Relaxed structures: I41/amd ZrSiO4(110) on Pm-3m BaSnO3(100)

3 cells of ZrSiO4(110) on 5 of BaSnO3(100), with [001] along [011]; the film is strained by +4.0% and −2.6% in the plane and −1.1% along its normal. The learned potential PET-MAD placed the film on the substrate, for up to three pairs of terminations. DFT then relaxed up to 6 Å on each side of the interface, with the rest of the substrate held and the rest of the film rigid, and the same atoms of each slab alone.

The interface (25 Ba, 171 O, 24 Si, 25 Sn and 24 Zr atoms), relaxed in r2SCAN+rVV10:
269
Lattice="4.1233 4.1233 0 -12.3698 8.2465 0 0 0 51.84" pbc="T T F"
O -2.065 2.06 6.671
O 2.059 2.06 6.671
O -6.188 6.183 6.671
O -2.065 6.183 6.671
O -6.188 10.307 6.671
Ba -4.122 4.122 6.795
Ba 0.001 4.122 6.795
Ba -12.368 8.245 6.795
Ba -8.245 8.245 6.795
Ba -4.122 8.245 6.795
Sn -2.063 2.059 8.71
O 0 2.06 8.731
Sn 2.061 2.059 8.71
O -2.061 4.122 8.732
O 2.062 4.122 8.732
O -8.246 6.183 8.731
Sn -6.186 6.183 8.71
O -4.123 6.183 8.731
Sn -2.063 6.183 8.71
O 0 6.183 8.731
O -10.308 8.245 8.732
O -6.184 8.245 8.732
O -2.061 8.245 8.732
O -8.247 10.306 8.731
Sn -6.186 10.306 8.71
O -2.063 2.062 10.781
O 2.061 2.062 10.781
Ba -4.126 4.12 10.81
Ba -0.003 4.12 10.81
Ba 4.121 4.12 10.81
O -6.186 6.185 10.781
O -2.063 6.185 10.781
Ba -8.249 8.244 10.81
Ba -4.126 8.244 10.81
O -6.186 10.309 10.781
Sn -2.062 2.062 12.844
O 0 2.062 12.844
Sn 2.062 2.062 12.844
O -6.185 4.123 12.844
O -2.062 4.123 12.844
O 2.062 4.123 12.844
O -8.247 6.185 12.844
Sn -6.185 6.185 12.844
O -4.123 6.185 12.844
Sn -2.062 6.185 12.844
O 0 6.185 12.844
O -10.308 8.246 12.844
O -6.185 8.246 12.844
O -8.246 10.308 12.844
Sn -6.185 10.308 12.844
Ba 0 0 14.906
O -2.062 2.062 14.906
O 2.062 2.062 14.906
Ba -4.123 4.123 14.906
Ba 0 4.123 14.906
O -6.185 6.185 14.906
O -2.062 6.185 14.906
Ba -8.246 8.246 14.906
Ba -4.123 8.246 14.906
O -6.185 10.308 14.906
Sn -2.062 2.062 16.967
O 0 2.062 16.967
Sn 2.062 2.062 16.967
O -6.185 4.123 16.967
O -2.062 4.123 16.967
O 2.062 4.123 16.967
O -8.247 6.185 16.967
Sn -6.185 6.185 16.967
O -4.123 6.185 16.967
Sn -2.062 6.185 16.967
O 0 6.185 16.967
O -10.308 8.246 16.967
O -6.185 8.246 16.967
O -8.246 10.308 16.967
Sn -6.185 10.308 16.967
Ba 0 0 19.029
O -2.062 2.062 19.029
O 2.062 2.062 19.029
Ba -4.123 4.123 19.029
Ba 0 4.123 19.029
O -6.185 6.185 19.029
O -2.062 6.185 19.029
Ba -8.246 8.246 19.029
Ba -4.123 8.246 19.029
O -6.185 10.308 19.029
O -4.12 6.224 21.039
Sn -2.057 2.061 21.11
O -0.003 2.061 21.066
Sn 2.045 2.064 21.099
O -6.159 4.127 21.064
O -2.044 4.12 21.09
O 2.078 4.119 21.085
O -8.242 6.181 21.086
Sn -6.168 6.188 21.081
Sn -2.055 6.183 21.077
O 0 6.198 21.117
O -10.333 8.245 21.075
O -6.205 8.259 21.072
O -8.25 10.275 21.119
Sn -6.193 10.312 21.08
Ba -4.095 8.272 23.042
Ba -4.06 4.105 23.145
Ba 4.061 4.146 23.133
O -2.225 6.147 23.122
O -6.165 6.217 23.138
Ba -8.282 8.229 23.089
O -2.053 1.985 23.189
O 2.054 2.061 23.175
Ba 0.022 4.135 23.229
O -6.073 10.409 23.161
O -6.218 4.204 24.779
O -6.14 8.23 24.761
O 0.025 2.001 24.922
O 0.056 6.263 25.009
O -8.418 10.403 25.006
Sn -1.978 6.313 25.132
O -1.926 4.245 25.172
Sn -5.988 6.193 25.214
Sn -6.466 10.177 25.154
Sn -2.029 2.21 25.318
Sn -10.379 10.095 25.274
O -10.17 8.025 25.368
O -4.068 6.056 25.799
O 2.028 4.287 25.925
O -7.482 6.342 26.469
O -5.715 9.639 26.973
O -2.175 7.002 27.073
O -1.296 2.103 27.311
O 1.61 2.201 27.265
O -3.699 3.652 27.403
O -8.227 8.923 27.383
Si 0.162 2.162 28.017
Zr 2.241 4.219 28.032
Zr -8.61 7.001 27.978
Zr -3.251 5.507 28.122
Si -1.003 7.533 28.081
Si -6.818 9.152 28.097
O 0.063 0.751 28.814
O 0.314 3.569 28.821
O -5.285 4.907 28.754
O -6.634 7.708 28.843
O -6.556 10.418 29.046
O -1.247 6.288 29.087
O -7.904 5.589 29.442
O -4.031 6.974 29.424
O 1.445 5.589 29.503
O -9.28 11.086 29.469
O -2.417 4.23 29.588
O -9.525 8.333 29.571
Zr -5.983 6.295 30.322
Si -3.903 8.344 30.308
Si -2.525 2.819 30.377
Zr -0.46 4.89 30.416
Zr -11.455 7.674 30.377
Si -9.41 9.733 30.354
O -1.135 2.927 31.194
O -5.25 8.21 31.194
O -2.533 8.455 31.165
O -10.801 9.65 31.191
O -3.854 2.701 31.282
O -8.073 9.866 31.261
O 0.916 4.099 31.821
O 3.636 4.353 31.807
O -4.565 5.471 31.772
O -1.834 5.712 31.844
O -10.093 6.848 31.841
O -7.354 7.088 31.79
Zr 0.218 2.161 32.669
Zr -5.279 3.535 32.669
Si 2.282 4.222 32.669
Si -3.216 5.596 32.669
Si -8.714 6.971 32.669
Zr -6.654 9.033 32.669
O -1.715 1.46 33.535
O 2.153 2.861 33.535
O -3.345 4.235 33.535
O -3.09 6.957 33.535
O -8.587 8.332 33.535
O -4.719 9.733 33.535
O -0.597 3.549 34.112
O -6.095 4.924 34.112
O -0.34 6.271 34.114
O -5.838 7.645 34.114
O -11.336 9.02 34.114
O -7.469 10.421 34.112
Zr -2.529 2.849 34.979
Si -0.468 4.91 34.979
Si -5.965 6.284 34.979
Si -11.463 7.659 34.979
Zr -3.903 8.347 34.979
Zr -9.401 9.721 34.979
O -1.827 4.781 35.846
O 0.892 5.038 35.845
O -7.324 6.155 35.846
O -4.605 6.413 35.845
O -10.103 7.787 35.845
O -8.699 11.653 35.846
O -1.138 2.031 36.42
O 1.58 2.29 36.422
O -3.918 3.664 36.422
O -2.513 7.528 36.42
O -8.011 8.903 36.42
O -5.292 9.162 36.422
Si 0.22 2.16 37.288
Si -5.277 3.534 37.288
Zr 2.28 4.222 37.288
Zr -3.218 5.597 37.288
Zr -8.715 6.971 37.288
Si -6.652 9.032 37.288
O 0.091 0.799 38.154
O 0.346 3.521 38.153
O -5.151 4.896 38.153
O -1.283 6.297 38.154
O -6.781 7.671 38.154
O -6.526 10.393 38.153
O -2.402 4.209 38.733
O -7.9 5.584 38.733
O 1.464 5.611 38.731
O -4.033 6.985 38.731
O -9.531 8.36 38.731
O -9.274 11.081 38.733
Si -2.529 2.848 39.598
Zr -0.467 4.911 39.597
Zr -5.965 6.285 39.597
Zr -11.462 7.66 39.597
Si -3.904 8.346 39.598
Si -9.401 9.72 39.598
O -3.887 2.721 40.468
O -1.171 2.975 40.466
O -5.261 8.219 40.468
O -2.545 8.473 40.466
O -10.759 9.594 40.468
O -8.043 9.847 40.466
O 0.923 4.095 41.028
O 3.641 4.351 41.03
O -4.574 5.47 41.028
O -1.856 5.726 41.03
O -10.072 6.844 41.028
O -7.354 7.1 41.03
Zr 0.218 2.162 41.92
Zr -5.28 3.537 41.92
Si 2.282 4.222 41.882
Si -3.216 5.596 41.882
Si -8.713 6.971 41.882
Zr -6.654 9.034 41.92
O -1.746 1.476 42.735
O 2.182 2.846 42.736
O -3.316 4.22 42.736
O -3.12 6.974 42.735
O -8.618 8.348 42.735
O -4.69 9.718 42.736
O -0.431 3.534 43.421
O -5.929 4.908 43.421
O -0.508 6.292 43.43
O -6.006 7.666 43.43
O -11.504 9.041 43.43
O -7.304 10.406 43.421
Zr -2.53 2.847 44.088
Zr -3.905 8.345 44.088
Zr -9.402 9.719 44.088
Si -0.468 4.91 44.368
Si -5.966 6.284 44.368
Si -11.464 7.658 44.368
O -1.81 4.427 45.166
O 0.878 5.385 45.163
O -7.308 5.802 45.166
O -4.62 6.76 45.163
O -10.117 8.134 45.163
O -8.682 11.299 45.166

The strained slab of I41/amd ZrSiO4(110) alone (96 O, 24 Si and 24 Zr atoms), relaxed in r2SCAN+rVV10:
144
Lattice="4.1233 4.1233 0 -12.3698 8.2465 0 0 0 32" pbc="T T F"
O -1.134 1.705 6.98
O 1.572 2.633 6.982
O -3.926 4.007 6.982
O -2.508 7.203 6.98
O -8.006 8.577 6.98
O -5.3 9.505 6.982
Si 0.218 2.17 7.772
Si -5.28 3.544 7.772
Si -6.654 9.042 7.772
Zr 2.28 4.232 8.037
Zr -3.218 5.606 8.037
Zr -8.716 6.98 8.037
O 0.25 0.789 8.709
O 0.185 3.552 8.707
O -5.312 4.926 8.707
O -1.124 6.287 8.709
O -6.622 7.662 8.709
O -6.687 10.424 8.707
O -2.426 4.235 9.401
O -7.924 5.609 9.401
O 1.488 5.603 9.4
O -4.01 6.978 9.4
O -9.508 8.352 9.4
O -9.299 11.107 9.401
Zr -0.469 4.919 10.217
Zr -5.966 6.293 10.217
Zr -11.464 7.668 10.217
Si -2.531 2.857 10.251
Si -3.906 8.355 10.251
Si -9.403 9.729 10.251
O -3.891 2.732 11.104
O -1.17 2.982 11.103
O -5.266 8.229 11.104
O -2.544 8.48 11.103
O -10.763 9.604 11.104
O -8.042 9.854 11.103
O 0.922 4.104 11.667
O 3.639 4.358 11.668
O -4.576 5.479 11.667
O -1.859 5.733 11.668
O -10.074 6.853 11.667
O -7.356 7.107 11.668
Zr 0.217 2.17 12.536
Zr -5.281 3.545 12.536
Si 2.28 4.231 12.536
Si -3.217 5.606 12.536
Si -8.715 6.98 12.536
Zr -6.655 9.042 12.536
O -1.717 1.469 13.402
O 2.151 2.87 13.402
O -3.346 4.245 13.402
O -3.091 6.967 13.402
O -8.589 8.341 13.402
O -4.721 9.742 13.402
O -0.599 3.559 13.979
O -6.096 4.933 13.979
O -0.342 6.28 13.981
O -5.839 7.655 13.981
O -11.337 9.029 13.981
O -7.471 10.431 13.979
Zr -2.53 2.859 14.846
Si -0.469 4.919 14.846
Si -5.967 6.294 14.846
Si -11.464 7.668 14.846
Zr -3.905 8.357 14.846
Zr -9.402 9.731 14.846
O -1.828 4.79 15.713
O 0.891 5.048 15.712
O -7.326 6.165 15.713
O -4.607 6.422 15.712
O -10.104 7.797 15.712
O -8.7 11.663 15.713
O -1.14 2.04 16.287
O 1.579 2.3 16.288
O -3.919 3.674 16.288
O -2.514 7.538 16.287
O -8.012 8.912 16.287
O -5.293 9.172 16.288
Si 0.219 2.17 17.155
Si -5.279 3.544 17.155
Zr 2.279 4.232 17.155
Zr -3.219 5.606 17.155
Zr -8.717 6.981 17.155
Si -6.653 9.042 17.155
O 0.09 0.809 18.02
O 0.345 3.531 18.02
O -5.153 4.905 18.02
O -1.285 6.306 18.02
O -6.783 7.681 18.02
O -6.527 10.403 18.02
O -2.403 4.219 18.599
O -7.901 5.593 18.599
O 1.463 5.621 18.598
O -4.035 6.995 18.598
O -9.532 8.37 18.598
O -9.275 11.091 18.599
Si -2.531 2.858 19.465
Zr -0.468 4.92 19.464
Zr -5.966 6.295 19.464
Zr -11.464 7.669 19.464
Si -3.905 8.355 19.465
Si -9.403 9.73 19.465
O -3.888 2.731 20.334
O -1.172 2.985 20.333
O -5.263 8.229 20.334
O -2.546 8.482 20.333
O -10.761 9.603 20.334
O -8.044 9.857 20.333
O 0.922 4.105 20.895
O 3.64 4.361 20.897
O -4.576 5.479 20.895
O -1.858 5.735 20.897
O -10.073 6.854 20.895
O -7.355 7.11 20.897
Si 2.281 4.232 21.749
Si -3.217 5.606 21.749
Si -8.715 6.981 21.749
Zr 0.217 2.172 21.787
Zr -5.281 3.546 21.787
Zr -6.655 9.044 21.787
O -1.747 1.486 22.602
O 2.18 2.856 22.603
O -3.317 4.23 22.603
O -3.122 6.984 22.602
O -8.62 8.358 22.602
O -4.692 9.728 22.603
O -0.433 3.543 23.288
O -5.931 4.918 23.288
O -0.51 6.301 23.297
O -6.008 7.676 23.297
O -11.505 9.05 23.297
O -7.305 10.415 23.288
Zr -2.532 2.857 23.955
Zr -3.906 8.354 23.955
Zr -9.404 9.729 23.955
Si -0.47 4.919 24.235
Si -5.968 6.294 24.235
Si -11.465 7.668 24.235
O -1.812 4.437 25.033
O 0.877 5.395 25.029
O -7.309 5.811 25.033
O -4.621 6.769 25.029
O -10.119 8.144 25.029
O -8.684 11.309 25.033

The interface (25 Ba, 171 O, 24 Si, 25 Sn and 24 Zr atoms), relaxed in r2SCAN+rVV10:
269
Lattice="4.1233 4.1233 0 -12.3698 8.2465 0 0 0 53.76" pbc="T T F"
Sn -2.063 2.06 7.29
O -0.001 2.059 7.271
Sn 2.06 2.06 7.29
O -6.182 4.121 7.271
O -2.059 4.122 7.271
O 2.064 4.122 7.271
O -8.248 6.182 7.271
Sn -6.187 6.184 7.29
O -4.124 6.182 7.271
Sn -2.063 6.184 7.29
O -0.001 6.182 7.271
O -10.306 8.245 7.271
O -6.182 8.245 7.271
O -8.248 10.306 7.271
Sn -6.187 10.307 7.29
O -2.062 2.061 9.316
O 2.062 2.061 9.316
Ba -4.125 4.12 9.263
Ba -0.002 4.12 9.263
Ba 4.122 4.12 9.263
O -6.185 6.184 9.316
O -2.062 6.184 9.316
Ba -8.248 8.243 9.263
Ba -4.125 8.243 9.263
O -6.185 10.307 9.316
Sn -2.061 2.06 11.378
O 0.001 2.061 11.372
O -6.183 4.122 11.373
O -2.059 4.122 11.373
O 2.064 4.122 11.373
O -8.246 6.184 11.372
Sn -6.184 6.183 11.378
O -4.123 6.185 11.372
Sn -2.061 6.183 11.378
O 0.001 6.184 11.372
O -10.306 8.245 11.373
O -6.183 8.245 11.373
Sn -10.307 10.306 11.378
O -8.246 10.308 11.372
Sn -6.184 10.306 11.378
Ba 0 0 13.433
O -2.062 2.062 13.433
O 2.062 2.062 13.433
Ba -4.123 4.123 13.433
Ba 0 4.123 13.433
O -6.185 6.185 13.433
O -2.062 6.185 13.433
Ba -8.246 8.246 13.433
Ba -4.123 8.246 13.433
O -6.185 10.308 13.433
Sn -2.062 2.062 15.494
O 0 2.062 15.494
Sn 2.062 2.062 15.494
O -6.185 4.123 15.494
O -2.062 4.123 15.494
O 2.062 4.123 15.494
O -8.247 6.185 15.494
Sn -6.185 6.185 15.494
O -4.123 6.185 15.494
Sn -2.062 6.185 15.494
O 0 6.185 15.494
O -10.308 8.246 15.494
O -6.185 8.246 15.494
O -8.246 10.308 15.494
Sn -6.185 10.308 15.494
Ba 0 0 17.556
O -2.062 2.062 17.556
O 2.062 2.062 17.556
Ba -4.123 4.123 17.556
Ba 0 4.123 17.556
O -6.185 6.185 17.556
O -2.062 6.185 17.556
Ba -8.246 8.246 17.556
Ba -4.123 8.246 17.556
O -6.185 10.308 17.556
Sn -2.062 2.062 19.618
O 0 2.062 19.618
Sn 2.062 2.062 19.618
O -6.185 4.123 19.618
O -2.062 4.123 19.618
O 2.062 4.123 19.618
O -8.247 6.185 19.618
Sn -6.185 6.185 19.618
O -4.123 6.185 19.618
Sn -2.062 6.185 19.618
O 0 6.185 19.618
O -10.308 8.246 19.618
O -6.185 8.246 19.618
O -8.246 10.308 19.618
Sn -6.185 10.308 19.618
Ba -0.013 4.125 21.641
Ba -12.357 8.247 21.64
O -2.072 2.079 21.658
Ba -4.143 4.127 21.669
O -6.184 6.185 21.703
O -2.09 6.199 21.69
Ba -8.225 8.244 21.668
Ba -4.122 8.247 21.673
O -10.297 10.292 21.657
O -6.155 10.296 21.689
O 2.063 4.125 23.614
Sn -2.078 2.045 23.714
O 0.001 2.063 23.691
Sn 2.08 2.081 23.713
O -2.087 4.1 23.705
O -0.026 6.167 23.707
O -10.282 8.272 23.704
O -8.219 10.328 23.705
O -8.224 6.187 23.763
Sn -6.184 6.187 23.817
O -4.143 6.187 23.763
Sn -2.084 6.158 23.776
O -2.055 8.24 23.796
O -6.188 8.256 23.793
Sn -6.16 10.338 23.774
Ba 0.003 0.057 25.602
Ba -0.002 4.066 25.602
O -2.084 1.973 25.734
O 2.087 2.153 25.731
Ba -4.136 4.011 25.704
Ba -4.122 8.249 25.681
Ba -8.233 8.363 25.703
O -2.073 6.078 25.815
O -6.171 10.417 25.812
O -6.183 6.19 25.923
O -1.294 3.281 28.248
O 0.086 6.512 28.228
O -11.053 9.11 28.249
O -8.313 10.008 28.226
O -5.466 7.918 28.269
O -2.754 8.593 28.271
Si -2.659 2.784 29.01
Si -9.688 9.609 29.01
Zr -6.173 6.194 29.148
Si -4.111 8.256 29.095
Zr -0.656 4.904 29.298
Zr -7.568 11.613 29.3
O 2.698 2.757 29.928
O 1.448 5.512 29.926
O -2.726 4.153 29.955
O -8.217 5.539 29.957
O -4.129 6.852 29.96
O -9.62 8.24 29.956
O -0.095 0.678 30.642
O 0.118 3.468 30.641
O -5.389 4.841 30.603
O -1.484 6.224 30.637
O -6.958 7.551 30.602
O -6.738 10.291 30.637
Si 0.011 2.073 31.473
Zr 2.073 4.135 31.458
Zr -3.435 5.508 31.453
Zr -8.91 6.884 31.452
Si -1.38 7.607 31.477
Si -6.843 8.908 31.476
O -1.35 1.951 32.33
O 1.372 2.195 32.33
O -4.14 3.586 32.333
O -2.741 7.466 32.325
O -8.206 8.806 32.332
O -5.482 9.049 32.324
O -2.034 4.696 32.901
O 0.685 4.953 32.9
O -7.533 6.075 32.905
O -4.812 6.317 32.906
O -10.311 7.696 32.901
O -8.907 11.562 32.9
Zr -2.738 2.76 33.769
Si -0.675 4.821 33.769
Si -6.173 6.196 33.769
Zr -4.113 8.258 33.769
Zr -9.61 9.632 33.769
Si -7.547 11.693 33.769
O -0.804 3.46 34.635
O -6.302 4.835 34.635
O -0.549 6.183 34.634
O -6.046 7.557 34.634
O -11.544 8.931 34.634
O -7.676 10.332 34.635
O -1.923 1.373 35.214
O 1.944 2.775 35.212
O -3.554 4.149 35.212
O -3.297 6.87 35.214
O -8.795 8.245 35.214
O -4.928 9.647 35.212
Zr 0.012 2.074 36.078
Si 2.073 4.135 36.079
Si -3.424 5.509 36.079
Si -8.922 6.884 36.079
Zr -1.362 7.572 36.078
Zr -6.86 8.946 36.078
O 0.714 4.006 36.946
O 3.433 4.263 36.945
O -4.784 5.38 36.946
O -2.064 5.638 36.945
O -7.562 7.012 36.945
O -6.158 10.878 36.946
O -1.377 2.889 37.521
O 0.028 6.753 37.519
O -5.469 8.128 37.519
O -2.751 8.387 37.521
O -10.967 9.502 37.519
O -8.249 9.761 37.521
Si -2.736 2.76 38.387
Zr -0.677 4.822 38.387
Zr -6.174 6.196 38.387
Si -4.111 8.257 38.387
Si -9.609 9.632 38.387
Zr -7.549 11.694 38.387
O -2.61 4.121 39.252
O -8.108 5.495 39.252
O 1.258 5.522 39.253
O -4.24 6.896 39.253
O -9.738 8.271 39.253
O -9.482 10.993 39.252
O -0.118 0.713 39.83
O 0.139 3.434 39.832
O -5.359 4.809 39.832
O -1.492 6.211 39.83
O -6.99 7.585 39.83
O -6.733 10.306 39.832
Si 0.012 2.073 40.697
Zr 2.074 4.136 40.697
Zr -3.424 5.51 40.697
Zr -8.921 6.885 40.697
Si -1.363 7.571 40.697
Si -6.86 8.945 40.697
O -1.346 1.947 41.567
O 1.371 2.2 41.566
O -4.127 3.575 41.566
O -2.72 7.444 41.567
O -8.218 8.819 41.567
O -5.502 9.072 41.566
O -2.033 4.695 42.128
O 0.685 4.951 42.129
O -7.531 6.069 42.128
O -4.813 6.325 42.129
O -10.311 7.7 42.129
O -8.905 11.567 42.128
Zr -2.739 2.762 43.02
Si -0.675 4.822 42.982
Si -6.172 6.196 42.982
Zr -4.113 8.259 43.02
Zr -9.611 9.634 43.02
Si -7.547 11.694 42.982
O -0.775 3.445 43.835
O -6.273 4.82 43.835
O -0.579 6.199 43.835
O -6.077 7.574 43.835
O -11.575 8.948 43.835
O -7.647 10.318 43.835
O -2.091 1.394 44.53
O 2.11 2.759 44.521
O -3.388 4.133 44.521
O -3.465 6.891 44.53
O -8.963 8.266 44.53
O -4.763 9.631 44.521
Zr 0.011 2.072 45.187
Zr -1.364 7.57 45.187
Zr -6.861 8.944 45.187
Si 2.073 4.135 45.467
Si -3.425 5.509 45.467
Si -8.923 6.883 45.467
O -0.704 0.487 46.262
O 0.731 3.652 46.266
O -4.767 5.027 46.266
O -2.079 5.985 46.262
O -7.576 7.359 46.262
O -6.141 10.524 46.266
